Relaxed surfaces of KLa2Ti6Bi10 (Fmmm)

Miller indices refer to the conventional cell with roughly a = 5.9 Å, b = 10.2 Å, c = 33.5 Å. A slab's termination, or an adsorbate's site, needn't be the most stable one. Unless it was free, the lattice is the bulk crystal's, which may come from another functional.

A (113) slab (30 Bi, 3 K, 6 La and 18 Ti atoms, net moment 3.1 μB), relaxed in r2SCAN+rVV10:
57
Lattice="5.8995 0 0 -1.4876 18.8267 0 0 0 31.0345" pbc="T T F"
Bi 2.948 9.781 7.84
Ti -0.009 9.875 8.208
Bi -0.02 7.143 8.765
La 2.957 12.753 9.171
Bi 1.46 15.91 9.56
Bi 2.934 6.618 10.261
Bi 0.013 11.815 10.266
Ti 1.433 9.18 10.413
Ti 4.405 9.212 10.437
Bi 4.382 15.358 10.853
K -0.037 4.137 11.118
Bi 2.88 1.384 11.364
Ti 0.063 17.676 11.415
Ti 2.808 17.706 11.451
Bi 2.889 11.092 12.072
La 1.479 14.194 12.473
Bi -0.022 7.818 12.58
Ti 2.935 8.264 12.787
Bi -0.01 0.876 12.883
Bi 2.918 5.348 13.381
Ti 4.388 16.711 13.589
La -0.04 10.801 13.774
Bi 1.439 17.109 13.865
Bi 4.438 13.869 14.202
Bi 0.009 4.711 14.943
Ti 1.456 7.297 15.091
Ti 4.419 7.261 15.076
Bi 2.952 9.767 15.283
K 2.941 2.076 15.517
Bi 1.443 13.211 15.752
Ti 2.939 15.681 15.943
Ti -0.024 15.717 15.958
Bi 4.386 18.268 16.092
Bi -0.043 9.109 16.832
Bi 2.956 5.869 17.169
La 4.435 12.177 17.261
Ti 0.007 6.267 17.445
Bi 1.477 17.63 17.653
Bi -0.007 3.276 18.152
Ti 1.46 14.714 18.248
Bi 4.417 15.16 18.455
La 2.916 8.784 18.562
Bi 1.505 11.886 18.962
Ti 1.587 5.272 19.584
Ti 4.332 5.303 19.619
Bi 3.003 2.768 19.67
K 0.02 0.015 19.916
Bi 0.013 7.62 20.182
Ti -0.01 13.766 20.598
Ti 2.962 13.799 20.621
Bi 4.382 11.163 20.769
Bi 1.461 16.36 20.773
Bi 2.935 7.069 21.474
La 1.438 10.225 21.863
Bi 4.415 15.835 22.269
Ti 4.404 13.103 22.827
Bi 1.447 13.198 23.195

A (012) slab (30 Bi, 3 K, 6 La and 18 Ti atoms, net moment 7.4 μB), relaxed in r2SCAN+rVV10:
57
Lattice="5.891 0 0 2.9455 20.0085 0 0 0 29.1229" pbc="T T F"
Bi 5.891 2.893 7.831
Bi 2.946 6.267 7.876
Ti 5.891 5.787 8.135
Bi 5.891 8.625 8.403
La 2.946 3.313 9.309
Bi 5.891 19.654 9.315
Bi 2.946 9.431 9.792
Ti 4.347 17.461 10.214
Ti 7.435 17.461 10.214
K 5.891 12.09 10.297
Bi 2.946 14.946 10.289
Ti 1.453 6.893 10.366
Ti 4.438 6.893 10.366
La 5.891 0.888 10.645
Bi 5.891 4.35 10.672
Bi 5.891 15.537 11.743
Bi 5.891 8.687 12.246
Bi 2.946 1.501 12.332
Bi 2.946 5.32 12.263
Ti 5.891 18.613 12.294
Ti 2.946 8.257 12.512
Bi 2.946 18.277 12.607
Bi 2.946 11.208 12.727
Bi 5.891 2.483 13.937
La 5.891 5.976 13.956
Bi 5.891 12.042 14.138
Ti 1.476 0.044 14.415
Ti 4.415 0.044 14.415
K 2.946 14.785 14.561
Ti 1.469 9.518 14.708
Ti 4.422 9.518 14.708
Bi 5.891 17.528 14.985
La 2.946 3.585 15.167
Bi 2.946 7.079 15.186
Bi 2.946 18.362 16.396
Bi 2.946 11.293 16.516
Ti 5.891 1.305 16.611
Bi 5.891 8.06 16.791
Ti 5.891 10.957 16.829
Bi 2.946 0.874 16.877
Bi 5.891 4.242 16.86
Bi 5.891 14.033 17.38
Bi 2.946 5.211 18.451
La 2.946 8.674 18.478
Ti 1.493 2.669 18.756
Ti 4.398 2.669 18.756
Bi 2.946 14.624 18.833
K 5.891 17.48 18.826
Ti 4.347 12.109 18.909
Ti 7.435 12.109 18.909
Bi 5.891 0.131 19.331
La 5.891 6.248 19.814
Bi 5.891 9.916 19.808
Bi 2.946 0.936 20.72
Ti 2.946 3.775 20.988
Bi 5.891 3.295 21.247
Bi 2.946 6.669 21.292

A (111) slab (30 Bi, 3 K, 6 La and 18 Ti atoms, net moment 2.9 μB), relaxed in r2SCAN+rVV10:
57
Lattice="5.8995 0 0 1.4706 17.3879 0 0 0 31.8699" pbc="T T F"
Bi 2.881 3.143 8.074
Bi 2.943 7.79 8.584
Ti 1.541 5.342 9.339
Ti 4.294 5.3 9.358
Bi 5.883 2.851 9.583
La 4.44 10.745 9.775
Bi 5.865 7.641 9.99
Bi 4.434 13.994 10.071
Ti 1.478 13.735 10.356
K 2.947 0.558 10.862
Bi 1.5 11.024 11.184
Bi 2.918 4.629 11.749
Ti 5.867 5.116 11.711
La 2.968 7.85 11.963
Bi 1.468 15.805 12.242
Ti 2.919 13.227 12.621
Ti 5.898 13.185 12.626
Bi 5.866 2.525 13.082
Bi 4.379 10.747 13.111
Bi 5.922 7.28 13.639
Bi 4.428 15.516 13.798
Ti 1.461 4.803 14.256
Ti 4.417 4.843 14.259
Bi 2.957 2.298 14.749
La 1.449 10.156 14.745
Ti 4.43 12.845 15.126
Bi 1.472 13.341 15.18
Bi 2.925 7.086 15.307
K 0 0 15.935
Bi 4.445 10.302 16.563
Bi 5.898 4.047 16.69
Ti 2.94 4.543 16.744
La 5.921 7.232 17.125
Bi 4.413 15.09 17.121
Ti 2.953 12.545 17.611
Ti 5.909 12.585 17.614
Bi 2.942 1.871 18.072
Bi 1.448 10.108 18.231
Bi 2.991 6.641 18.759
Bi 1.504 14.863 18.787
Ti 1.472 4.203 19.243
Ti 4.451 4.161 19.249
Bi 5.902 1.583 19.628
La 4.402 9.538 19.907
Bi 4.452 12.759 20.121
Ti 1.503 12.272 20.158
Bi 5.87 6.364 20.686
K 4.423 16.829 21.008
Ti 5.892 3.653 21.514
Bi 2.936 3.393 21.799
Bi 1.506 9.747 21.88
La 2.93 6.643 22.095
Bi 1.487 14.537 22.287
Ti 5.83 12.046 22.531
Ti 3.076 12.088 22.512
Bi 4.427 9.598 23.286
Bi 4.489 14.245 23.796

A (131) slab (40 Bi, 4 K, 8 La and 24 Ti atoms, net moment 3.5 μB), relaxed in r2SCAN+rVV10 with the first 34 atoms held:
76
Lattice="10.2084 0 0 2.5497 17.2627 0 0 0 28.1695" pbc="T T F"
La 7.659 9.794 11.995
Bi 11.043 10.146 11.993
Bi 4.274 10.14 12.056
Ti 2.555 12.478 12.225
Bi 7.659 13.02 12.271
Bi 4.247 14.916 12.418
Bi 11.071 14.913 12.449
K 7.659 17.011 12.613
Bi 1.697 1.846 12.778
Bi 8.521 1.843 12.809
Bi 5.109 3.739 12.956
Ti 10.213 4.28 13.002
Bi 1.725 6.613 13.234
Bi 8.494 6.618 13.171
La 5.109 6.965 13.232
Ti 5.109 12.394 13.698
Ti 10.213 12.352 13.694
Ti 2.559 4.112 14.468
Ti 7.664 4.154 14.472
La 2.559 9.542 14.934
Bi 5.944 9.894 14.932
Bi 9.383 9.888 14.995
Ti 7.664 12.226 15.164
Bi 2.559 12.768 15.21
Bi 5.971 14.661 15.388
Bi 9.356 14.664 15.357
K 2.559 16.759 15.552
Bi 3.422 1.591 15.748
Bi 6.806 1.594 15.717
Bi 10.218 3.487 15.895
Ti 5.114 4.028 15.941
Bi 3.394 6.366 16.11
Bi 6.834 6.361 16.173
La 10.218 6.713 16.171
Ti 5.106 13.076 8.229
Bi 5.917 10.486 8.804
Ti 2.447 4.352 8.933
Bi 9.457 10.419 8.975
La 2.648 10.105 9.199
Ti 7.682 12.656 9.416
Bi 2.547 13.353 9.376
Bi 9.416 14.994 9.365
Bi 6.285 15.273 9.467
Bi 6.773 2.34 9.674
Bi 3.664 2.012 9.83
Bi 3.253 6.844 9.795
K 10.099 0.011 9.916
Bi 10.136 3.95 10.046
Ti 5.067 4.609 10.216
Bi 6.823 6.868 10.224
La 10.154 7.216 10.359
Ti 10.231 12.6 10.722
Ti 5.135 12.647 10.81
Ti 7.626 4.39 11.503
Ti 2.558 4.393 11.576
Ti 5.154 12.016 16.647
Ti 10.262 12.16 16.585
Ti 2.553 3.942 17.425
Ti 7.665 3.86 17.356
La 7.674 9.302 17.765
Bi 11.078 9.531 18.043
Ti 2.607 11.847 17.964
Bi 7.722 12.572 18.118
K 7.692 16.532 18.244
Bi 4.504 9.84 18.43
Bi 4.357 14.196 18.36
Bi 11.436 14.405 18.456
Ti 10.186 3.891 18.745
Bi 8.788 1.301 18.782
Bi 1.718 1.519 18.755
Bi 5.106 3.218 18.794
La 4.944 6.509 18.956
Ti 10.291 11.952 19.171
Bi 8.42 6.175 19.259
Bi 1.835 5.782 19.485
Ti 7.653 3.594 19.949

A (102) slab (40 Bi, 4 K, 8 La and 24 Ti atoms, net moment 5.9 μB), relaxed in r2SCAN+rVV10:
76
Lattice="10.2231 0 0 -5.1116 18.1805 0 0 0 29.4116" pbc="T T F"
Ti 2.537 11.223 8.288
Bi -3.393 13.501 8.709
Bi 3.656 13.761 8.662
Bi -0.032 11.789 9.264
Ti 5.075 11.353 9.536
Bi 3.342 9.002 9.721
Bi 6.795 9.07 9.782
La -0.071 8.603 10.099
Ti 2.583 2.931 10.675
Bi 1.775 5.575 10.681
Bi 8.543 5.568 10.788
La 5.186 6.117 10.809
Ti -2.567 11.627 10.761
Ti 2.545 11.751 10.836
K 5.01 16.205 11.029
Bi -1.793 14.455 11.448
Bi 1.702 14.455 11.542
Bi 5.156 2.968 11.807
Ti 0.037 3.509 11.804
Bi 5.097 12.515 12.115
Bi 8.492 1.262 12.216
Ti -0.055 12.127 12.191
Bi 1.466 1.025 12.408
La 5.079 9.401 12.839
Bi -1.695 9.784 12.797
Bi 1.64 9.809 12.791
Ti 7.698 3.935 12.981
Ti 2.56 3.875 13.104
La 0.035 6.931 13.548
K -0.044 17.289 13.497
Ti -2.574 12.457 13.579
Ti 2.535 12.471 13.611
Bi 3.472 6.565 13.712
Bi 6.807 6.582 13.706
Bi -3.382 15.215 14.203
Bi 3.281 15.263 14.295
Ti 5.159 4.292 14.456
Bi 0.014 3.903 14.608
Bi -0.014 13.323 14.804
Ti 5.064 12.934 14.955
Bi 6.942 1.963 15.116
Bi 3.382 2.011 15.208
Bi 3.416 10.644 15.705
Bi 6.752 10.661 15.7
Ti 2.574 4.769 15.833
Ti 7.688 4.755 15.801
La -0.035 10.295 15.863
K -5.068 18.117 15.914
Ti -2.56 13.351 16.307
Ti 2.525 13.291 16.431
Bi -1.64 7.417 16.621
Bi 1.695 7.442 16.615
La 5.144 7.825 16.573
Bi -1.466 16.201 17.004
Ti 0.055 5.099 17.221
Bi 1.732 15.964 17.196
Bi 5.126 4.712 17.296
Ti -0.037 13.717 17.608
Bi 5.067 14.258 17.605
Bi 8.521 2.771 17.87
Bi 1.793 2.771 17.964
K 5.213 1.021 18.383
Ti 7.678 5.475 18.576
La 5.038 11.109 18.603
Bi 1.68 11.658 18.624
Ti 2.567 5.599 18.65
Bi -1.775 11.651 18.73
Ti -2.583 14.295 18.737
La 0.071 8.623 19.313
Bi 3.428 8.156 19.63
Bi 6.882 8.224 19.691
Ti 5.148 5.873 19.875
Bi 0.032 5.437 20.148
Bi 6.567 3.465 20.75
Bi 3.393 3.725 20.703
Ti 7.686 6.003 21.124

A (137) slab (50 Bi, 5 K, 10 La and 30 Ti atoms, net moment 3.5 μB), relaxed in r2SCAN+rVV10 with the first 54 atoms held:
95
Lattice="10.2084 0 0 -2.5693 20.0602 0 0 0 31.2193" pbc="T T F"
Bi -0.029 5.674 12.276
Bi 3.345 18.071 12.8
Bi 1.658 12.439 12.878
Bi 8.482 12.423 12.905
Ti 7.62 15.25 12.864
Ti 2.515 15.286 12.885
Bi 6.785 18.038 12.854
La -0.039 18.355 13.008
La 5.08 1.38 13.139
Bi 6.767 7.313 13.242
Bi 1.695 1.664 13.347
Bi 8.464 1.697 13.292
Ti 2.525 4.449 13.261
Ti 7.629 4.485 13.283
Bi 3.382 7.297 13.268
Bi 5.07 14.061 13.87
Ti -0.034 14.527 14.15
K -0.029 9.109 14.338
Ti -0.025 3.69 14.526
Bi 5.08 4.156 14.805
Bi -1.754 16.553 15.329
Bi 3.382 10.905 15.434
Bi 6.767 10.921 15.407
Ti 2.52 13.732 15.393
Ti 7.624 13.768 15.414
Bi 1.685 16.52 15.383
La 5.07 16.837 15.537
La 7.62 19.922 15.668
Bi 3.365 0.179 15.821
Ti 7.634 2.931 15.79
Ti 2.53 2.967 15.812
Bi 1.668 5.795 15.771
Bi 8.492 5.779 15.797
Bi 6.804 0.146 15.876
Bi -0.029 12.543 16.399
Ti 5.075 13.009 16.679
K 5.08 7.591 16.867
Ti 5.085 2.172 17.055
Bi -0.02 2.638 17.335
Bi 1.668 9.403 17.936
Ti 2.525 12.25 17.943
Ti 7.629 12.214 17.922
Bi 3.355 15.035 17.858
Bi 6.795 15.002 17.912
Bi 8.492 9.387 17.963
La -0.029 15.319 18.066
La 2.52 18.404 18.197
Ti 2.535 1.413 18.319
Ti 7.639 1.449 18.341
Bi 3.392 4.26 18.326
Bi 6.777 4.276 18.3
Bi -0.864 18.688 18.405
Bi 5.905 18.721 18.351
Bi 5.08 11.025 18.928
Bi 1.292 15.549 7.708
Bi -1.841 15.684 7.889
Ti 2.447 18.046 8.172
Bi 4.992 17.037 8.859
Ti -0.092 17.607 9.281
K -0.021 12.665 9.507
Bi -1.99 19.621 9.748
Bi 1.645 19.724 10.237
Bi 6.777 13.949 10.32
Bi 3.356 13.914 10.39
Ti 2.46 16.704 10.39
Ti 7.561 16.879 10.382
Bi 6.81 3.213 10.611
Bi 3.234 3.785 10.589
La 5.052 19.831 10.583
La 0.147 2.787 10.727
Ti 7.652 5.814 11.054
Bi -0.077 15.629 11.411
Ti 5.071 16.004 11.645
Ti 5.087 5.147 12.107
K 5.036 10.644 12.119
K -0.043 6.084 19.135
Ti -0.04 11.558 19.094
Ti 0.002 0.704 19.526
Bi 5.076 1.128 19.771
Ti 2.571 10.8 20.142
Bi 8.364 13.402 20.451
La 4.956 13.868 20.458
Bi 1.644 13.358 20.63
La 7.66 16.94 20.658
Ti 7.627 -0.002 20.777
Bi 1.729 2.793 20.832
Bi 8.463 2.832 20.809
Ti -0.007 19.987 20.848
Bi 0.794 17.218 20.936
Bi 4.352 17.076 21.341
Ti 2.565 19.299 21.907
Bi -2.53 19.785 22.311
Ti 5.149 18.995 23.171
Bi 3.43 1.145 23.301
Bi 6.522 1.478 23.307

A (133) slab (40 Bi, 4 K, 8 La and 24 Ti atoms, net moment 3.4 μB), relaxed in r2SCAN+rVV10 with the first 29 atoms held:
76
Lattice="10.2084 0 0 -2.5595 17.7596 0 0 0 27.678" pbc="T T F"
Bi 0 3.879 11.98
La 2.55 10.009 12.034
Ti 5.104 4.405 12.116
Bi 5.934 10.357 12.091
Bi -0.835 10.341 12.152
Bi 3.385 6.683 12.669
Bi 6.824 6.668 12.73
Ti 7.654 12.619 12.706
La 0 7.015 12.787
Bi 2.55 13.146 12.841
Bi -0.862 14.991 13.3
Bi 5.961 14.983 13.33
Ti 2.555 4.038 13.544
Ti 7.659 3.997 13.533
K 2.55 17.025 13.839
Ti 0 12.293 14.145
Ti 5.104 12.252 14.134
Bi 1.697 1.307 14.348
Bi 8.521 1.299 14.378
Bi 5.109 3.144 14.837
La 7.659 9.275 14.891
Bi 0.835 9.622 14.948
Ti 0.005 3.671 14.972
Bi 4.274 9.606 15.009
Bi 8.494 5.948 15.526
Bi 1.725 5.933 15.587
La 5.109 6.28 15.644
Ti 2.555 11.884 15.562
Bi 7.659 12.411 15.698
Ti 7.554 5.062 8.124
Bi 1.675 3.012 8.536
K 4.965 0.864 8.608
Bi 8.764 2.609 8.66
Ti 5.143 13.688 8.796
Bi 0.704 11.495 8.905
Bi 4.349 11.042 9.06
Bi 5.016 4.563 9.16
Bi 8.338 7.406 9.345
La 7.8 10.726 9.331
Ti -0.046 5.142 9.416
Bi 1.689 7.436 9.801
Ti 2.589 13.192 9.949
La 5.06 7.718 10.002
Bi 7.668 13.923 10.034
Bi 0.87 15.527 10.231
Bi 4.008 15.754 10.314
Ti 7.654 4.715 10.731
Ti 2.501 4.779 10.651
K -2.521 17.719 11.015
Ti 0.012 12.959 11.25
Ti 5.107 13.022 11.325
Bi 3.318 2.044 11.569
Bi 6.821 2.015 11.579
Bi 0.842 14.286 16.131
Bi 4.31 14.261 16.182
Ti 2.561 3.264 16.34
Ti 7.657 3.343 16.417
K 7.623 16.325 16.702
Ti 0.007 11.569 16.941
Ti 5.137 11.503 17.029
Bi 3.696 0.493 17.32
Bi 6.824 0.73 17.345
Bi 0.004 2.349 17.628
Ti 5.084 3.065 17.712
La 2.593 8.566 17.672
Bi 5.958 8.853 17.881
Bi -0.69 8.868 18.316
Ti 7.708 11.134 18.254
La -0.135 5.542 18.35
Bi 2.613 11.749 18.489
Bi 3.323 5.213 18.609
Ti 2.55 2.551 18.847
Bi 6.964 4.754 18.788
Bi -1.117 13.673 19.011
Bi 5.986 13.334 19.076
Ti 0.089 11.215 19.546

A (100) slab (40 Bi, 4 K, 8 La and 24 Ti atoms, net moment 6 μB), relaxed in r2SCAN+rVV10:
76
Lattice="10.2231 0 0 5.1116 17.1996 0 0 0 27.422" pbc="T T F"
Ti 2.544 4.245 8.281
Ti 12.791 12.954 8.281
Bi 3.342 6.799 8.994
Bi 11.993 10.401 8.994
Bi 6.784 6.804 9.103
Bi 8.55 10.395 9.103
Bi 6.905 2.277 9.264
Bi 10.175 4.011 9.348
La 10.165 7.304 9.278
La 5.169 9.896 9.278
Bi 5.16 13.188 9.348
Bi 8.429 14.922 9.264
Bi 3.698 1.938 9.388
Bi 11.637 15.261 9.388
Ti 5.09 4.51 9.506
Ti 10.244 12.69 9.506
K 0 0 9.634
Ti 7.647 4.641 10.758
Ti 7.687 12.559 10.758
Ti 2.559 4.508 10.863
Ti 12.776 12.692 10.863
La 5.077 7.308 12.132
La 10.258 9.892 12.132
Bi 8.418 2.127 12.226
Bi 11.869 6.923 12.188
Bi 8.538 6.956 12.199
Bi 6.797 10.244 12.199
Bi 3.466 10.276 12.188
Bi 6.917 15.072 12.226
K 5.112 0 12.306
Bi 1.729 2.128 12.328
Bi 5.107 4.108 12.31
Ti 10.179 4.542 12.275
Ti 5.156 12.657 12.275
Bi 10.227 13.091 12.31
Bi 13.605 15.071 12.328
Ti 2.543 4.615 13.724
Ti 7.655 4.615 13.698
Ti 7.68 12.585 13.698
Ti 12.791 12.585 13.724
K 0 0 15.116
Bi 6.841 2.128 15.094
Bi 10.219 4.108 15.112
Ti 5.068 4.542 15.147
Ti 10.267 12.657 15.147
Bi 5.116 13.091 15.112
Bi 8.494 15.071 15.094
Bi 3.306 2.127 15.196
Bi 6.757 6.923 15.234
Bi 3.426 6.956 15.223
Bi 11.909 10.244 15.223
Bi 8.578 10.276 15.234
Bi 12.028 15.072 15.196
La 10.189 7.308 15.29
La 5.146 9.892 15.29
Ti 7.67 4.508 16.559
Ti 7.665 12.692 16.559
Ti 2.536 4.641 16.664
Ti 12.799 12.559 16.664
K 5.112 0 17.788
Ti 10.202 4.51 17.916
Ti 5.133 12.69 17.916
Bi 8.81 1.938 18.034
Bi 6.525 15.261 18.034
Bi 5.064 4.011 18.074
La 5.054 7.304 18.144
La 10.281 9.896 18.144
Bi 10.271 13.188 18.074
Bi 1.794 2.277 18.158
Bi 13.541 14.922 18.158
Bi 11.896 6.804 18.319
Bi 3.439 10.395 18.319
Bi 8.453 6.799 18.428
Bi 6.882 10.401 18.428
Ti 7.655 4.245 19.141
Ti 7.68 12.954 19.141
